Relaxed structures: Nb2Cu3Al

Films of Nb2Cu3Al with (10-10) faces were cut to different thicknesses. Each has the bulk's composition, and bare surfaces. Indices refer to the conventional cell of the ordered crystal (P63/mmc). The in-plane lattice was held at the bulk's, and all atoms relaxed.

The (10-10) surface of Nb2Cu3Al (P63/mmc), 4.3 Å film, spin-polarized, relaxed in r2SCAN:
12
Lattice="4.9559 0 0 0 7.9306 0 0 0 15.9263" pbc="T T F"
Cu 2.478 1.983 6.586
Nb 0 0.634 6.864
Nb 0 3.331 6.864
Cu 1.224 5.948 7.097
Cu 3.732 5.948 7.097
Al 2.478 0 7.963
Al 2.478 3.965 7.963
Cu 1.224 1.983 8.829
Cu 3.732 1.983 8.829
Nb 0 4.6 9.062
Nb 0 7.296 9.062
Cu 2.478 5.948 9.341

The (10-10) surface of Nb2Cu3Al (P63/mmc), 4.3 Å film, spin-polarized, relaxed in PBEsol:
12
Lattice="4.9264 0 0 0 7.8841 0 0 0 15.9263" pbc="T T F"
Cu 2.463 1.971 6.578
Nb 0 0.621 6.87
Nb 0 3.321 6.87
Cu 1.213 5.913 7.095
Cu 3.713 5.913 7.095
Al 2.463 0 7.963
Al 2.463 3.942 7.963
Cu 1.213 1.971 8.832
Cu 3.713 1.971 8.832
Nb 0 4.564 9.056
Nb 0 7.263 9.056
Cu 2.463 5.913 9.348

The (10-10) surface of Nb2Cu3Al (P63/mmc), 8.5 Å film, spin-polarized, relaxed in r2SCAN:
24
Lattice="4.9559 0 0 0 7.9306 0 0 0 20.1928" pbc="T T F"
Cu 2.478 1.983 6.514
Nb 0 0.74 6.697
Nb 0 3.225 6.697
Cu 1.181 5.948 7.222
Cu 3.774 5.948 7.222
Al 2.478 0.012 7.944
Al 2.478 3.953 7.944
Cu 1.235 1.983 8.783
Cu 3.721 1.983 8.783
Nb 0 4.433 9.316
Nb 0 7.463 9.316
Cu 2.478 5.948 9.373
Cu 0 1.983 10.82
Nb 2.478 0.468 10.877
Nb 2.478 3.498 10.877
Cu 1.243 5.948 11.41
Cu 3.713 5.948 11.41
Al 0 3.977 12.249
Al 0 7.918 12.249
Cu 1.297 1.983 12.97
Cu 3.659 1.983 12.97
Nb 2.478 4.705 13.495
Nb 2.478 7.191 13.495
Cu 0 5.948 13.679

The (10-10) surface of Nb2Cu3Al (P63/mmc), 8.5 Å film, spin-polarized, relaxed in PBEsol:
24
Lattice="4.9264 0 0 0 7.8841 0 0 0 20.1928" pbc="T T F"
Cu 2.463 1.971 6.519
Nb 0 0.739 6.719
Nb 0 3.203 6.719
Cu 1.173 5.913 7.226
Cu 3.753 5.913 7.226
Al 2.463 0.01 7.965
Al 2.463 3.932 7.965
Cu 1.227 1.971 8.791
Cu 3.7 1.971 8.791
Nb 0 4.409 9.323
Nb 0 7.418 9.323
Cu 2.463 5.913 9.376
Cu 0 1.971 10.816
Nb 2.463 0.467 10.87
Nb 2.463 3.475 10.87
Cu 1.237 5.913 11.402
Cu 3.69 5.913 11.402
Al 0 3.952 12.227
Al 0 7.874 12.227
Cu 1.29 1.971 12.967
Cu 3.636 1.971 12.967
Nb 2.463 4.681 13.474
Nb 2.463 7.145 13.474
Cu 0 5.913 13.673

The (10-10) surface of Nb2Cu3Al (P63/mmc), 12.8 Å film, spin-polarized, relaxed in r2SCAN:
36
Lattice="4.9559 0 0 0 7.9306 0 0 0 24.4594" pbc="T T F"
Cu 2.478 1.983 6.497
Nb 0 0.745 6.678
Nb 0 3.22 6.678
Cu 1.181 5.948 7.216
Cu 3.775 5.948 7.216
Al 2.478 0.007 7.925
Al 2.478 3.958 7.925
Cu 1.235 1.983 8.757
Cu 3.721 1.983 8.757
Nb 0 4.445 9.311
Nb 0 7.451 9.311
Cu 2.478 5.948 9.388
Nb 2.478 0.487 10.822
Cu 0 1.983 10.798
Nb 2.478 3.479 10.822
Cu 1.268 5.948 11.466
Cu 3.688 5.948 11.466
Al 0 0 12.23
Al 0 3.965 12.23
Cu 1.268 1.983 12.993
Cu 3.688 1.983 12.993
Nb 2.478 4.452 13.637
Nb 2.478 7.444 13.637
Cu 0 5.948 13.661
Nb 0 0.479 15.148
Cu 2.478 1.983 15.071
Nb 0 3.486 15.148
Cu 1.235 5.948 15.703
Cu 3.721 5.948 15.703
Al 2.478 3.973 16.534
Al 2.478 7.923 16.534
Cu 1.181 1.983 17.244
Cu 3.775 1.983 17.244
Nb 0 4.711 17.781
Nb 0 7.185 17.781
Cu 2.478 5.948 17.962

The (10-10) surface of Nb2Cu3Al (P63/mmc), 12.8 Å film, spin-polarized, relaxed in PBEsol:
36
Lattice="4.9264 0 0 0 7.8841 0 0 0 24.4594" pbc="T T F"
Cu 2.463 1.971 6.532
Nb 0 0.73 6.738
Nb 0 3.212 6.738
Cu 1.173 5.913 7.23
Cu 3.754 5.913 7.23
Al 2.463 0.001 7.961
Al 2.463 3.941 7.961
Cu 1.228 1.971 8.786
Cu 3.699 1.971 8.786
Nb 0 4.422 9.335
Nb 0 7.404 9.335
Cu 2.463 5.913 9.404
Nb 2.463 0.473 10.834
Cu 0 1.971 10.804
Nb 2.463 3.469 10.834
Cu 1.261 5.913 11.469
Cu 3.665 5.913 11.469
Al 0 0 12.23
Al 0 3.942 12.23
Cu 1.261 1.971 12.99
Cu 3.665 1.971 12.99
Nb 2.463 4.415 13.625
Nb 2.463 7.412 13.625
Cu 0 5.913 13.655
Nb 0 0.48 15.124
Cu 2.463 1.971 15.055
Nb 0 3.462 15.124
Cu 1.228 5.913 15.674
Cu 3.699 5.913 15.674
Al 2.463 3.944 16.498
Al 2.463 7.883 16.498
Cu 1.173 1.971 17.229
Cu 3.754 1.971 17.229
Nb 0 4.672 17.722
Nb 0 7.154 17.722
Cu 2.463 5.913 17.928
